Relaxed structures from a DFT study of Zr on Sc's site in Sc2O3 (Ia-3)

They can include metastable forms and reference structures, such as a clean host or a free molecule. Learned potentials proposed many of the starting structures, and made any amorphous part.

A periodic cell (O96Sc63Zr, charge +1), relaxed in HSE06:
160
Lattice="0 9.8249 9.8249 -9.8249 -9.8249 0 0 -9.8249 9.8249" pbc="T T T"
O -1.521 -1.166 1.072
O -3.86 -3.421 1.188
O -6.069 -5.969 1.535
Sc -7.39 -7.387 2.464
Zr -4.551 -4.913 2.456
Sc -2.426 -2.423 2.463
Sc -0.35 0.009 2.453
O -8.657 -8.756 3.396
O -6.069 -3.856 3.377
O -3.743 -1.072 3.398
O -5.978 -8.3 3.747
O -3.86 -6.404 3.724
O -1.068 -1.516 3.745
O -8.306 -6.079 3.843
O -3.408 -3.754 3.841
O -1.513 1.166 3.844
Sc -4.919 -2.424 4.579
Sc -0.004 2.458 4.565
Sc -7.368 -9.475 4.916
Sc -2.429 -5.271 4.942
Sc -7.389 -4.564 4.93
Sc -2.452 -0.344 4.918
Sc -9.819 -12.28 5.267
Sc -4.926 -7.382 5.283
O -8.307 -10.99 5.981
O -3.398 -8.658 5.977
O -6.431 -6.079 5.981
O -1.52 -3.747 5.976
O -3.396 1.167 5.983
O -8.755 -8.309 6.078
O -1.066 -6.428 6.079
O -5.988 -3.397 6.066
O -3.846 -1.514 6.078
O -1.07 3.396 6.081
O -8.661 -13.666 6.429
O -6.076 -8.754 6.43
O -3.746 -5.985 6.415
O -8.661 -3.847 6.429
O -1.166 -1.07 6.427
Sc -7.372 -12.282 7.364
Sc -9.473 -9.825 7.369
Sc -4.555 -9.825 7.369
Sc -7.372 -7.368 7.373
Sc -2.456 -7.372 7.374
Sc -5.265 -4.912 7.37
Sc -0.351 -4.91 7.374
Sc -7.369 -2.453 7.371
Sc -2.456 -2.455 7.374
Sc -4.563 0 7.369
Sc -2.456 2.455 7.363
Sc -0.351 4.911 7.364
O -8.66 -15.803 8.308
O -6.076 -10.895 8.307
O -1.167 -8.756 8.308
O -8.661 -5.983 8.308
O -3.747 -3.844 8.303
O -6.079 -1.069 8.307
O -1.166 1.07 8.31
O -8.755 -11.341 8.659
O -3.842 -8.308 8.658
O -5.98 -6.428 8.657
O -1.07 -3.395 8.656
O -8.756 -1.518 8.659
O -3.845 1.514 8.659
O -1.066 6.428 8.658
O -6.43 -13.571 8.756
O -3.398 -10.992 8.76
O -8.307 -8.659 8.756
O -1.517 -6.079 8.754
O -6.429 -3.747 8.751
O -3.396 -1.167 8.754
O -1.52 3.747 8.761
Sc -4.926 -12.268 9.455
Sc -9.819 -7.369 9.47
Sc -0.003 -7.372 9.472
Sc -4.914 -2.458 9.473
Sc -7.389 -15.086 9.807
Sc -7.368 -10.175 9.821
Sc -2.459 -9.467 9.824
Sc -7.368 -5.264 9.825
Sc -2.459 -4.562 9.826
Sc -7.37 -0.354 9.823
Sc -2.452 0.344 9.819
Sc -2.429 5.27 9.795
Sc -4.913 -7.366 10.178
Sc -9.817 -2.454 10.178
Sc -0.004 -2.458 10.172
Sc -4.919 2.424 10.158
O -8.306 -13.571 10.894
O -6.428 -8.663 10.894
O -3.396 -6.079 10.894
O -8.312 -3.746 10.894
O -1.513 -1.166 10.892
O -6.428 1.172 10.892
O -3.408 3.753 10.896
O -8.748 -16.254 10.989
O -5.978 -11.35 10.99
O -1.067 -8.308 10.991
O -8.758 -6.429 10.991
O -3.844 -3.396 10.989
O -5.983 -1.513 10.99
O -1.068 1.516 10.992
O -8.657 -10.894 11.341
O -3.746 -8.756 11.342
O -6.08 -5.983 11.341
O -1.164 -3.844 11.339
O -8.661 -1.067 11.34
O -3.743 1.072 11.339
O -1.176 5.985 11.342
Sc -9.473 -14.737 12.281
Sc -7.39 -12.263 12.274
Sc -5.264 -9.819 12.278
Sc -7.368 -7.369 12.28
Sc -2.458 -7.365 12.282
Sc -9.472 -4.912 12.281
Sc -4.561 -4.912 12.281
Sc -7.368 -2.456 12.282
Sc -2.458 -2.46 12.279
Sc -5.264 -0.005 12.284
Sc -0.35 -0.009 12.284
Sc -2.426 2.423 12.275
O -8.661 -8.758 13.222
O -1.164 -5.981 13.223
O -6.08 -3.842 13.221
O -3.746 -1.068 13.22
O -1.176 3.84 13.22
O -8.748 -13.221 13.573
O -5.982 -8.312 13.572
O -3.844 -6.429 13.573
O -8.758 -3.396 13.572
O -1.067 -1.517 13.571
O -6.428 -10.998 13.67
O -8.313 -6.079 13.668
O -3.396 -3.746 13.667
O -6.429 -1.162 13.668
O -1.521 1.165 13.665
Sc -9.817 -7.371 14.384
Sc -4.913 -2.459 14.384
Sc -7.37 -9.471 14.739
Sc -2.458 -5.263 14.736
Sc -7.368 -4.56 14.736
Sc -2.459 -0.358 14.738
Sc -4.914 -7.367 15.089
Sc -0.003 -2.453 15.091
O -8.309 -10.991 15.807
O -6.429 -6.078 15.81
O -1.517 -3.746 15.808
O -8.756 -8.307 15.903
O -5.981 -3.397 15.905
O -3.843 -1.517 15.904
O -6.079 -8.755 16.255
O -3.747 -5.98 16.258
O -1.167 -1.069 16.254
Sc -9.472 -9.825 17.193
Sc -7.369 -7.372 17.191
Sc -5.265 -4.913 17.192
Sc -2.456 -2.453 17.189
O -3.746 -3.84 18.147
O -5.988 -6.428 18.496
O -8.309 -8.659 18.58

A periodic cell (O96Sc63Zr, charge -1), relaxed in HSE06:
160
Lattice="0 9.8249 9.8249 -9.8249 -9.8249 0 0 -9.8249 9.8249" pbc="T T T"
O -1.507 -1.184 1.053
O -3.838 -3.43 1.151
O -6.082 -5.98 1.519
Sc -4.559 -4.924 2.449
Sc -2.422 -2.506 2.447
Sc -7.371 -7.369 2.46
Sc -0.342 -0.003 2.457
O -3.773 -1.239 3.277
O -8.635 -8.759 3.393
O -6.081 -3.839 3.394
O -5.979 -8.307 3.749
O -3.85 -6.444 3.746
O -1.095 -1.512 3.732
O -8.305 -6.073 3.841
O -3.393 -3.79 3.845
O -1.435 1.168 3.858
Sc -9.823 -7.362 4.568
Sc -4.903 -2.497 4.557
Sc -2.629 -0.254 4.779
Sc -7.371 -9.471 4.916
Sc -2.459 -5.277 4.917
Sc -7.377 -4.558 4.908
Sc -4.916 -7.372 5.266
Sc -0.033 -2.422 5.266
O -8.303 -10.985 5.984
O -3.396 -8.66 5.977
O -6.432 -6.079 5.976
O -1.524 -3.752 5.978
O -3.861 -1.514 6.048
O -8.751 -8.307 6.087
O -1.071 -6.429 6.081
O -5.987 -3.403 6.075
O -3.299 1.149 6.128
O -1.057 3.411 6.093
O -8.669 -13.656 6.432
O -6.076 -8.756 6.431
O -3.751 -5.984 6.43
O -8.658 -3.836 6.429
O -1.148 -1.086 6.467
Sc -2.443 -2.432 7.341
Sc -7.37 -12.284 7.37
Sc -9.483 -9.836 7.37
Sc -4.559 -9.827 7.368
Sc -7.374 -7.374 7.367
Sc -2.457 -7.368 7.367
Sc -5.265 -4.909 7.365
Sc -0.352 -4.906 7.372
Sc -7.363 -2.449 7.365
Sc -4.543 -0.001 7.377
Sc -2.453 2.473 7.399
Sc -0.349 4.916 7.367
O -8.661 -15.805 8.316
O -6.073 -10.893 8.313
O -1.163 -8.753 8.298
O -8.654 -5.98 8.299
O -3.751 -3.846 8.306
O -6.078 -1.073 8.312
O -1.151 1.074 8.34
O -3.845 -8.302 8.634
O -5.983 -6.42 8.648
O -8.743 -11.34 8.674
O -3.393 -10.995 8.747
O -6.433 -3.742 8.748
O -1.07 -3.399 8.662
O -8.753 -1.518 8.653
O -3.843 1.519 8.699
O -1.07 6.437 8.65
O -6.43 -13.579 8.75
O -8.285 -8.654 8.776
O -1.52 -6.082 8.757
O -3.394 -1.167 8.754
O -1.494 3.758 8.776
Sc -4.915 -12.289 9.479
Sc -9.823 -7.371 9.472
Sc -0.006 -7.372 9.488
Sc -4.906 -2.457 9.467
Sc -7.37 -15.088 9.821
Sc -7.346 -10.181 9.845
Sc -2.434 -9.483 9.804
Sc -7.378 -5.25 9.816
Sc -2.463 -4.571 9.828
Sc -7.365 -0.351 9.824
Sc -2.454 0.355 9.829
Sc -2.461 5.26 9.811
Sc -4.913 -7.34 10.145
Sc -9.821 -2.456 10.166
Sc 0 -2.458 10.177
Sc -4.915 2.451 10.186
O -8.308 -13.569 10.899
O -6.409 -8.645 10.939
O -3.425 -6.089 10.89
O -8.304 -3.737 10.892
O -1.515 -1.168 10.893
O -6.431 1.165 10.898
O -3.396 3.737 10.893
O -8.76 -16.253 10.997
O -5.975 -11.36 10.995
O -1.079 -8.332 10.994
O -8.786 -6.399 10.978
O -3.84 -3.389 10.986
O -5.977 -1.517 10.991
O -1.069 1.518 11
O -3.754 -8.782 11.246
O -6.103 -5.964 11.323
O -1.17 -3.845 11.343
O -8.653 -1.067 11.334
O -1.155 5.957 11.313
O -8.656 -10.89 11.351
O -3.747 1.064 11.355
Sc -9.49 -14.746 12.289
Sc -7.356 -12.271 12.263
Sc -7.432 -7.333 12.258
Sc -9.48 -4.895 12.287
Sc -4.569 -4.904 12.275
Sc -7.373 -2.454 12.287
Sc -2.461 -2.456 12.28
Sc -5.269 -0.001 12.284
Sc -0.364 -0.001 12.284
Sc -2.462 2.453 12.282
Sc -2.545 -7.458 12.383
Zr -5.172 -9.671 12.471
O -8.703 -8.748 13.22
O -1.175 -5.986 13.241
O -6.086 -3.836 13.219
O -3.749 -1.063 13.219
O -1.177 3.846 13.22
O -8.755 -13.214 13.573
O -6.147 -8.2 13.587
O -3.863 -6.343 13.568
O -8.768 -3.379 13.568
O -1.073 -1.516 13.573
O -6.407 -10.942 13.689
O -8.342 -6.062 13.663
O -3.394 -3.719 13.67
O -6.43 -1.162 13.668
O -1.534 1.167 13.673
Sc -4.917 -2.456 14.382
Sc -0.018 2.463 14.382
Sc -2.46 -5.252 14.74
Sc -7.371 -4.565 14.75
Sc -2.462 -0.354 14.738
Sc -7.411 -9.443 14.769
Sc -4.785 -7.528 15.004
Sc -0.004 -2.453 15.09
O -8.315 -10.985 15.807
O -6.465 -6.064 15.821
O -1.513 -3.737 15.803
O -8.766 -8.301 15.91
O -5.982 -3.39 15.899
O -3.846 -1.515 15.899
O -6.063 -8.772 16.246
O -3.735 -6 16.248
O -1.167 -1.064 16.255
Sc -9.472 -9.82 17.202
Sc -7.343 -7.35 17.178
Sc -5.266 -4.943 17.161
Sc -2.463 -2.46 17.191
O -3.744 -3.851 18.118
O -5.979 -6.434 18.49
O -8.311 -8.661 18.585

A periodic cell (O96Sc63Zr, charge +1), relaxed in DD-r2SCAN (23.5% exact exchange):
160
Lattice="0 9.7988 9.7988 -9.7988 -9.7988 0 0 -9.7988 9.7988" pbc="T T T"
O -1.517 -1.163 1.069
O -3.85 -3.41 1.185
O -6.055 -5.954 1.53
Sc -0.347 0.008 2.447
Sc -7.371 -7.368 2.456
Zr -4.542 -4.899 2.45
Sc -2.42 -2.417 2.457
O -8.634 -8.734 3.387
O -6.055 -3.845 3.37
O -3.733 -1.068 3.39
O -5.962 -8.277 3.736
O -3.85 -6.388 3.715
O -1.064 -1.512 3.736
O -8.283 -6.063 3.834
O -3.399 -3.742 3.833
O -1.509 1.163 3.836
Sc -4.907 -2.417 4.571
Sc -0.004 2.451 4.555
Sc -7.349 -9.451 4.904
Sc -2.423 -5.254 4.929
Sc -7.37 -4.553 4.918
Sc -2.445 -0.341 4.906
Sc -9.793 -12.247 5.252
Sc -4.912 -7.363 5.267
O -8.285 -10.961 5.965
O -3.388 -8.634 5.961
O -6.413 -6.063 5.964
O -1.516 -3.736 5.96
O -3.387 1.164 5.967
O -8.732 -8.286 6.063
O -1.063 -6.411 6.064
O -5.971 -3.387 6.052
O -3.836 -1.51 6.063
O -1.066 3.386 6.066
O -8.638 -13.631 6.414
O -6.06 -8.732 6.414
O -3.735 -5.968 6.399
O -8.637 -3.837 6.414
O -1.163 -1.066 6.412
Sc -7.352 -12.249 7.345
Sc -9.449 -9.799 7.35
Sc -4.545 -9.799 7.35
Sc -4.553 0 7.35
Sc -2.449 2.448 7.344
Sc -0.348 4.897 7.345
Sc -2.449 -7.352 7.354
Sc -7.352 -7.348 7.354
Sc -5.249 -4.898 7.351
Sc -0.348 -4.897 7.354
Sc -7.35 -2.447 7.352
Sc -2.449 -2.448 7.355
O -8.637 -15.76 8.286
O -6.06 -10.865 8.286
O -1.164 -8.733 8.286
O -8.638 -5.967 8.286
O -3.736 -3.835 8.282
O -6.063 -1.066 8.285
O -1.163 1.066 8.288
O -8.732 -11.311 8.636
O -3.833 -8.285 8.635
O -5.964 -6.411 8.634
O -1.066 -3.386 8.633
O -8.734 -1.514 8.637
O -3.836 1.51 8.636
O -1.063 6.411 8.636
O -6.413 -13.534 8.735
O -3.388 -10.963 8.738
O -8.285 -8.636 8.734
O -1.513 -6.063 8.732
O -6.413 -3.737 8.73
O -3.387 -1.164 8.732
O -1.516 3.736 8.739
Sc -4.912 -12.235 9.433
Sc -9.793 -7.35 9.448
Sc -0.003 -7.352 9.449
Sc -4.901 -2.451 9.45
Sc -7.37 -15.044 9.781
Sc -7.349 -10.146 9.796
Sc -2.452 -9.444 9.799
Sc -7.349 -5.248 9.8
Sc -2.452 -4.552 9.8
Sc -7.351 -0.351 9.797
Sc -2.445 0.341 9.793
Sc -2.423 5.254 9.77
Sc -4.9 -7.347 10.149
Sc -0.004 -2.451 10.144
Sc -9.791 -2.448 10.149
Sc -4.907 2.417 10.128
O -8.283 -13.534 10.866
O -6.412 -8.639 10.865
O -3.387 -6.063 10.865
O -8.291 -3.736 10.865
O -1.509 -1.163 10.864
O -6.412 1.169 10.862
O -3.399 3.742 10.866
O -8.726 -16.211 10.961
O -5.962 -11.32 10.963
O -1.064 -8.285 10.963
O -8.736 -6.412 10.962
O -3.834 -3.387 10.961
O -5.966 -1.509 10.962
O -1.064 1.512 10.963
O -8.634 -10.864 11.312
O -3.736 -8.734 11.313
O -6.064 -5.966 11.312
O -1.161 -3.835 11.31
O -8.638 -1.063 11.311
O -3.733 1.068 11.309
O -1.174 5.968 11.314
Sc -9.45 -14.698 12.249
Sc -7.371 -12.23 12.243
Sc -5.248 -9.793 12.247
Sc -7.349 -7.349 12.248
Sc -9.45 -4.899 12.249
Sc -4.551 -4.899 12.249
Sc -2.451 -2.453 12.248
Sc -2.42 2.417 12.242
Sc -2.451 -7.345 12.25
Sc -7.349 -2.449 12.25
Sc -5.248 -0.005 12.251
Sc -0.347 -0.008 12.252
O -8.638 -8.736 13.187
O -1.161 -5.964 13.188
O -6.064 -3.833 13.186
O -3.736 -1.065 13.185
O -1.174 3.831 13.184
O -8.726 -13.185 13.537
O -5.966 -8.289 13.536
O -3.834 -6.412 13.537
O -8.736 -3.387 13.536
O -1.064 -1.513 13.535
O -6.412 -10.968 13.636
O -8.291 -6.063 13.633
O -3.387 -3.736 13.633
O -6.412 -1.159 13.633
O -1.517 1.163 13.63
Sc -9.791 -7.351 14.349
Sc -4.9 -2.452 14.349
Sc -7.351 -9.447 14.701
Sc -2.452 -5.247 14.698
Sc -7.349 -4.55 14.698
Sc -2.452 -0.355 14.699
Sc -4.901 -7.347 15.048
Sc -0.003 -2.447 15.049
O -8.287 -10.962 15.764
O -6.413 -6.062 15.768
O -1.513 -3.736 15.766
O -8.734 -8.285 15.862
O -5.964 -3.387 15.864
O -3.833 -1.513 15.863
O -6.063 -8.733 16.213
O -3.736 -5.964 16.216
O -1.164 -1.066 16.212
Sc -9.449 -9.799 17.148
Sc -7.35 -7.352 17.146
Sc -5.249 -4.9 17.147
Sc -2.449 -2.447 17.144
O -3.735 -3.831 18.099
O -5.971 -6.411 18.446
O -8.287 -8.635 18.532

A periodic cell (O96Sc63Zr, charge -1), relaxed in DD-r2SCAN (23.5% exact exchange):
160
Lattice="0 9.7988 9.7988 -9.7988 -9.7988 0 0 -9.7988 9.7988" pbc="T T T"
O -1.503 -1.182 1.049
O -3.828 -3.422 1.148
O -6.066 -5.965 1.515
Sc -4.548 -4.912 2.442
Sc -2.415 -2.502 2.439
Sc -7.351 -7.351 2.452
Sc -0.339 -0.004 2.45
O -3.761 -1.242 3.27
O -8.611 -8.738 3.383
O -6.065 -3.832 3.384
O -5.962 -8.286 3.738
O -3.84 -6.429 3.735
O -1.09 -1.51 3.72
O -8.282 -6.058 3.83
O -3.383 -3.783 3.834
O -1.43 1.163 3.849
Sc -4.889 -2.494 4.546
Sc -9.796 -7.344 4.557
Sc -2.617 -0.255 4.77
Sc -7.351 -9.449 4.902
Sc -2.452 -5.263 4.903
Sc -7.357 -4.55 4.895
Sc -4.902 -7.354 5.25
Sc -0.032 -2.418 5.248
O -8.281 -10.958 5.966
O -3.386 -8.638 5.959
O -6.415 -6.065 5.958
O -1.52 -3.743 5.96
O -3.852 -1.512 6.034
O -8.728 -8.286 6.07
O -1.067 -6.414 6.065
O -5.97 -3.396 6.059
O -3.29 1.145 6.113
O -1.053 3.4 6.076
O -8.645 -13.623 6.414
O -6.06 -8.735 6.413
O -3.741 -5.969 6.412
O -8.634 -3.828 6.412
O -1.15 -1.078 6.442
Sc -7.35 -12.252 7.349
Sc -9.461 -9.81 7.349
Sc -4.549 -9.803 7.347
Sc -7.353 -7.356 7.347
Sc -2.45 -7.349 7.346
Sc -5.249 -4.898 7.344
Sc -7.343 -2.443 7.344
Sc -2.438 -2.426 7.321
Sc -0.345 4.902 7.347
Sc -0.348 -4.893 7.351
Sc -4.532 -0.001 7.358
Sc -2.445 2.465 7.379
O -8.637 -15.764 8.291
O -6.057 -10.864 8.29
O -1.16 -8.731 8.275
O -8.63 -5.965 8.276
O -3.74 -3.837 8.282
O -6.061 -1.07 8.289
O -1.148 1.069 8.316
O -8.721 -11.311 8.649
O -3.835 -8.28 8.609
O -5.966 -6.405 8.624
O -1.066 -3.39 8.637
O -8.73 -1.515 8.629
O -1.066 6.419 8.626
O -6.412 -13.543 8.727
O -3.384 -10.968 8.723
O -1.516 -6.067 8.733
O -6.416 -3.733 8.725
O -3.383 -1.165 8.731
O -3.833 1.514 8.676
O -8.263 -8.632 8.752
O -1.489 3.746 8.752
Sc -9.796 -7.353 9.448
Sc -4.893 -2.451 9.443
Sc -4.901 -12.257 9.455
Sc -0.005 -7.353 9.463
Sc -7.35 -15.047 9.794
Sc -7.325 -10.152 9.819
Sc -2.427 -9.461 9.776
Sc -7.357 -5.235 9.788
Sc -2.455 -4.561 9.801
Sc -7.345 -0.349 9.797
Sc -2.448 0.351 9.803
Sc -2.454 5.242 9.784
Sc -9.798 -12.251 10.147
Sc -4.899 -7.323 10.115
Sc -9.794 -2.45 10.137
Sc -4.902 2.444 10.157
O -8.285 -13.534 10.869
O -6.393 -8.621 10.907
O -8.763 -6.382 10.948
O -3.412 -6.075 10.862
O -8.281 -3.728 10.861
O -1.511 -1.166 10.862
O -6.414 1.161 10.867
O -3.386 3.725 10.862
O -8.737 -16.211 10.966
O -5.956 -11.329 10.967
O -1.076 -8.309 10.965
O -3.83 -3.381 10.956
O -5.96 -1.515 10.961
O -1.064 1.514 10.97
O -3.742 -8.759 11.213
O -8.632 -10.861 11.321
O -6.086 -5.948 11.292
O -1.166 -3.836 11.312
O -8.629 -1.065 11.303
O -3.736 1.059 11.325
O -1.151 5.939 11.282
Sc -7.335 -12.239 12.232
Sc -7.412 -7.315 12.225
Sc -4.559 -4.892 12.242
Sc -2.454 -2.451 12.247
Sc -2.455 2.445 12.248
Sc -9.465 -14.707 12.255
Sc -2.535 -7.436 12.347
Sc -9.456 -4.883 12.253
Sc -7.353 -2.449 12.253
Sc -5.252 -0.002 12.251
Sc -0.361 -0.002 12.25
Zr -5.151 -9.645 12.44
O -8.68 -8.727 13.183
O -1.173 -5.971 13.203
O -6.07 -3.828 13.183
O -3.738 -1.061 13.183
O -1.174 3.835 13.183
O -8.732 -13.18 13.535
O -3.853 -6.327 13.532
O -8.744 -3.371 13.531
O -1.069 -1.513 13.536
O -6.134 -8.177 13.552
O -8.32 -6.047 13.627
O -3.384 -3.71 13.633
O -6.413 -1.16 13.632
O -1.53 1.163 13.636
O -6.39 -10.917 13.656
Sc -4.904 -2.45 14.345
Sc -0.017 2.455 14.345
Sc -7.392 -9.421 14.727
Sc -2.454 -5.238 14.7
Sc -7.35 -4.557 14.709
Sc -2.455 -0.353 14.698
Sc -4.775 -7.506 14.963
Sc -0.004 -2.448 15.047
O -8.293 -10.958 15.764
O -6.441 -6.054 15.773
O -1.509 -3.728 15.759
O -8.744 -8.28 15.867
O -5.965 -3.383 15.857
O -3.837 -1.512 15.857
O -6.048 -8.752 16.204
O -3.723 -5.984 16.205
O -1.165 -1.061 16.212
Sc -7.323 -7.334 17.131
Sc -5.248 -4.931 17.115
Sc -2.456 -2.455 17.144
Sc -9.449 -9.795 17.155
O -3.734 -3.843 18.068
O -5.962 -6.419 18.439
O -8.287 -8.638 18.535

A periodic cell (O96Sc63Zr, charge +1), relaxed in r2SCAN:
160
Lattice="0 9.8338 9.8338 -9.8338 -9.8338 0 0 -9.8338 9.8338" pbc="T T T"
O -1.523 -1.168 1.071
O -3.864 -3.42 1.189
O -6.08 -5.974 1.535
Sc -7.398 -7.394 2.465
Zr -4.557 -4.917 2.459
Sc -2.428 -2.425 2.466
Sc -0.35 0.009 2.456
O -8.663 -8.767 3.399
O -6.08 -3.86 3.383
O -3.745 -1.069 3.401
O -5.981 -8.307 3.748
O -3.864 -6.414 3.729
O -1.065 -1.518 3.748
O -8.312 -6.087 3.85
O -3.409 -3.752 3.851
O -1.515 1.169 3.852
Sc -4.924 -2.426 4.586
Sc -0.004 2.46 4.57
Sc -7.375 -9.484 4.921
Sc -2.431 -5.274 4.947
Sc -7.396 -4.568 4.936
Sc -2.454 -0.344 4.924
Sc -9.827 -12.291 5.272
Sc -4.93 -7.389 5.287
O -8.314 -11.002 5.984
O -3.399 -8.664 5.981
O -6.437 -6.086 5.984
O -1.522 -3.748 5.98
O -3.398 1.17 5.986
O -8.766 -8.315 6.087
O -1.064 -6.435 6.087
O -5.99 -3.399 6.076
O -3.852 -1.516 6.087
O -1.068 3.398 6.089
O -8.667 -13.682 6.437
O -6.084 -8.765 6.437
O -3.747 -5.987 6.424
O -8.667 -3.853 6.437
O -1.169 -1.067 6.435
Sc -7.379 -12.293 7.372
Sc -9.482 -9.834 7.376
Sc -4.56 -9.834 7.376
Sc -7.379 -7.374 7.38
Sc -2.458 -7.378 7.381
Sc -5.27 -4.916 7.377
Sc -0.351 -4.915 7.381
Sc -7.376 -2.455 7.379
Sc -2.458 -2.457 7.381
Sc -4.568 0 7.376
Sc -2.458 2.457 7.371
Sc -0.351 4.915 7.371
O -8.667 -15.815 8.315
O -6.084 -10.902 8.314
O -1.17 -8.767 8.315
O -8.667 -5.986 8.315
O -3.748 -3.851 8.311
O -6.087 -1.067 8.314
O -1.169 1.068 8.317
O -8.766 -11.352 8.665
O -3.849 -8.314 8.664
O -5.983 -6.435 8.663
O -1.068 -3.397 8.663
O -8.767 -1.52 8.666
O -3.852 1.516 8.665
O -1.064 6.435 8.665
O -6.437 -13.581 8.768
O -3.399 -11.003 8.771
O -8.314 -8.665 8.768
O -1.519 -6.086 8.766
O -6.436 -3.748 8.763
O -3.398 -1.17 8.765
O -1.522 3.748 8.772
Sc -4.93 -12.278 9.465
Sc -9.827 -7.376 9.48
Sc -0.003 -7.379 9.481
Sc -4.918 -2.46 9.483
Sc -7.396 -15.1 9.816
Sc -7.375 -10.184 9.831
Sc -2.462 -9.476 9.834
Sc -7.375 -5.269 9.835
Sc -2.461 -4.566 9.835
Sc -7.377 -0.354 9.832
Sc -2.454 0.344 9.828
Sc -2.431 5.274 9.805
Sc -4.918 -7.373 10.187
Sc -9.826 -2.457 10.187
Sc -0.004 -2.46 10.182
Sc -4.924 2.426 10.166
O -8.312 -13.581 10.902
O -6.435 -8.668 10.902
O -3.398 -6.086 10.902
O -8.319 -3.748 10.902
O -1.515 -1.169 10.9
O -6.436 1.175 10.899
O -3.409 3.752 10.901
O -8.76 -16.27 11.002
O -5.981 -11.361 11.004
O -1.065 -8.314 11.003
O -8.769 -6.436 11.003
O -3.85 -3.398 11.002
O -5.985 -1.515 11.003
O -1.065 1.518 11.004
O -8.663 -10.9 11.353
O -3.748 -8.767 11.354
O -6.088 -5.985 11.353
O -1.167 -3.851 11.351
O -8.667 -1.065 11.352
O -3.745 1.069 11.35
O -1.179 5.987 11.355
Sc -9.483 -14.751 12.293
Sc -7.398 -12.273 12.287
Sc -5.268 -9.828 12.29
Sc -7.375 -7.376 12.291
Sc -2.46 -7.372 12.294
Sc -9.482 -4.917 12.293
Sc -4.566 -4.917 12.293
Sc -7.375 -2.458 12.294
Sc -2.46 -2.462 12.291
Sc -5.268 -0.005 12.295
Sc -0.35 -0.008 12.296
Sc -2.428 2.425 12.286
O -8.667 -8.769 13.233
O -1.167 -5.983 13.235
O -6.088 -3.849 13.233
O -3.748 -1.067 13.232
O -1.179 3.847 13.231
O -8.76 -13.232 13.584
O -5.985 -8.318 13.583
O -3.85 -6.436 13.584
O -8.769 -3.398 13.583
O -1.065 -1.519 13.582
O -6.436 -11.008 13.687
O -8.319 -6.086 13.684
O -3.398 -3.748 13.684
O -6.435 -1.165 13.684
O -1.523 1.168 13.681
Sc -9.826 -7.377 14.398
Sc -4.918 -2.461 14.398
Sc -7.377 -9.479 14.753
Sc -2.461 -5.267 14.75
Sc -7.375 -4.565 14.751
Sc -2.462 -0.357 14.752
Sc -4.918 -7.373 15.103
Sc -0.003 -2.455 15.105
O -8.316 -11.003 15.819
O -6.436 -6.085 15.822
O -1.519 -3.747 15.82
O -8.767 -8.314 15.92
O -5.983 -3.399 15.922
O -3.849 -1.519 15.921
O -6.087 -8.766 16.271
O -3.748 -5.983 16.275
O -1.17 -1.067 16.271
Sc -9.482 -9.834 17.21
Sc -7.376 -7.379 17.207
Sc -5.269 -4.918 17.209
Sc -2.458 -2.455 17.205
O -3.747 -3.847 18.162
O -5.99 -6.435 18.51
O -8.316 -8.665 18.601
